Relaxed structures: P63/mmc BN(0001) on I41/amd BaCu2O2(101)

12 cells of BN(0001) on 2 of BaCu2O2(101), with [5-1-40] along [1-1-1]; the film is strained by +4.6% and −3.6% in the plane and +0.7% along its normal. The learned potential PET-MAD placed the film on the substrate, for up to three pairs of terminations. DFT then relaxed up to 6 Å on each side of the interface, with the rest of the substrate held and the rest of the film rigid, and the same atoms of each slab alone.

The strained slab of P63/mmc BN(0001) alone (72 B and 72 N atoms), relaxed in r2SCAN+rVV10:
144
Lattice="2.8463 5.7651 0 -8.539 5.7651 0 0 0 30.24" pbc="T T F"
B 0.565 1.564 6.77
N -0.919 1.725 6.77
B -1.57 3.005 6.769
N -3.054 3.166 6.77
B 0.802 3.966 6.769
N -0.682 4.127 6.77
B -3.704 4.446 6.769
N -5.188 4.607 6.77
N 1.69 5.088 6.77
B -1.333 5.407 6.77
N -2.817 5.568 6.77
B -5.839 5.888 6.77
N -7.324 6.048 6.77
B 1.039 6.368 6.77
N -0.445 6.529 6.77
B -3.467 6.848 6.769
N -4.951 7.009 6.77
B -1.096 7.809 6.769
N -2.58 7.97 6.77
B -5.602 8.29 6.77
N -7.086 8.451 6.77
B -3.23 9.251 6.769
N -4.714 9.411 6.77
B -5.365 10.692 6.77
N 0.482 1.573 10.12
B -1.001 1.734 10.121
N -1.653 3.014 10.12
B -3.136 3.175 10.12
N 0.719 3.975 10.12
B -0.764 4.136 10.12
N -3.787 4.455 10.12
B -5.27 4.616 10.12
B 1.608 5.097 10.12
N -1.416 5.417 10.12
B -2.898 5.577 10.12
N -5.922 5.896 10.12
B -7.405 6.058 10.121
N 0.956 6.377 10.12
B -0.526 6.538 10.121
N -3.55 6.858 10.12
B -5.033 7.018 10.12
N -1.178 7.818 10.12
B -2.661 7.979 10.121
N -5.685 8.299 10.12
B -7.168 8.46 10.12
N -3.313 9.26 10.12
B -4.795 9.42 10.12
N -5.448 10.701 10.12
B 0.503 1.583 13.489
N -0.98 1.744 13.489
B -1.632 3.024 13.489
N -3.115 3.185 13.489
B 0.74 3.985 13.489
N -0.743 4.146 13.489
B -3.767 4.465 13.489
N -5.249 4.626 13.489
N 1.629 5.107 13.489
B -1.395 5.426 13.489
N -2.878 5.587 13.489
B -5.901 5.907 13.489
N -7.384 6.068 13.489
B 0.977 6.387 13.489
N -0.506 6.548 13.489
B -3.529 6.868 13.489
N -5.012 7.028 13.489
B -1.157 7.829 13.489
N -2.64 7.989 13.489
B -5.664 8.309 13.489
N -7.147 8.47 13.489
B -3.292 9.27 13.489
N -4.775 9.431 13.489
B -5.427 10.711 13.489
N 0.495 1.583 16.747
B -0.988 1.744 16.747
N -1.64 3.025 16.747
B -3.123 3.186 16.747
N 0.732 3.985 16.747
B -0.751 4.146 16.747
N -3.775 4.466 16.747
B -5.258 4.627 16.747
B 1.621 5.107 16.747
N -1.403 5.427 16.747
B -2.886 5.588 16.747
N -5.91 5.907 16.747
B -7.392 6.068 16.747
N 0.969 6.388 16.747
B -0.514 6.549 16.747
N -3.538 6.868 16.747
B -5.02 7.029 16.747
N -1.166 7.829 16.747
B -2.648 7.99 16.747
N -5.672 8.309 16.747
B -7.155 8.47 16.747
N -3.3 9.27 16.747
B -4.783 9.431 16.747
N -5.435 10.711 16.747
B 0.524 1.575 20.114
N -0.96 1.736 20.114
B -1.611 3.016 20.114
N -3.094 3.177 20.114
B 0.761 3.977 20.114
N -0.722 4.138 20.114
B -3.745 4.457 20.114
N -5.229 4.619 20.114
N 1.65 5.099 20.114
B -1.373 5.418 20.114
N -2.857 5.58 20.114
B -5.88 5.899 20.114
N -7.364 6.06 20.114
B 0.999 6.379 20.114
N -0.485 6.54 20.114
B -3.508 6.859 20.114
N -4.992 7.021 20.114
B -1.136 7.82 20.114
N -2.62 7.982 20.114
B -5.643 8.301 20.114
N -7.127 8.462 20.114
B -3.271 9.262 20.114
N -4.755 9.423 20.114
B -5.406 10.703 20.114
N 0.476 1.574 23.47
B -1.008 1.735 23.471
N -1.659 3.015 23.47
B -3.143 3.176 23.471
N 0.713 3.976 23.47
B -0.77 4.137 23.471
N -3.794 4.457 23.47
B -5.277 4.617 23.471
B 1.601 5.098 23.471
N -1.422 5.417 23.47
B -2.905 5.578 23.471
N -5.929 5.898 23.47
B -7.412 6.059 23.471
N 0.95 6.378 23.47
B -0.533 6.539 23.471
N -3.557 6.859 23.47
B -5.04 7.019 23.471
N -1.185 7.819 23.47
B -2.668 7.98 23.471
N -5.691 8.3 23.47
B -7.175 8.461 23.471
N -3.319 9.261 23.47
B -4.803 9.422 23.471
N -5.454 10.702 23.47
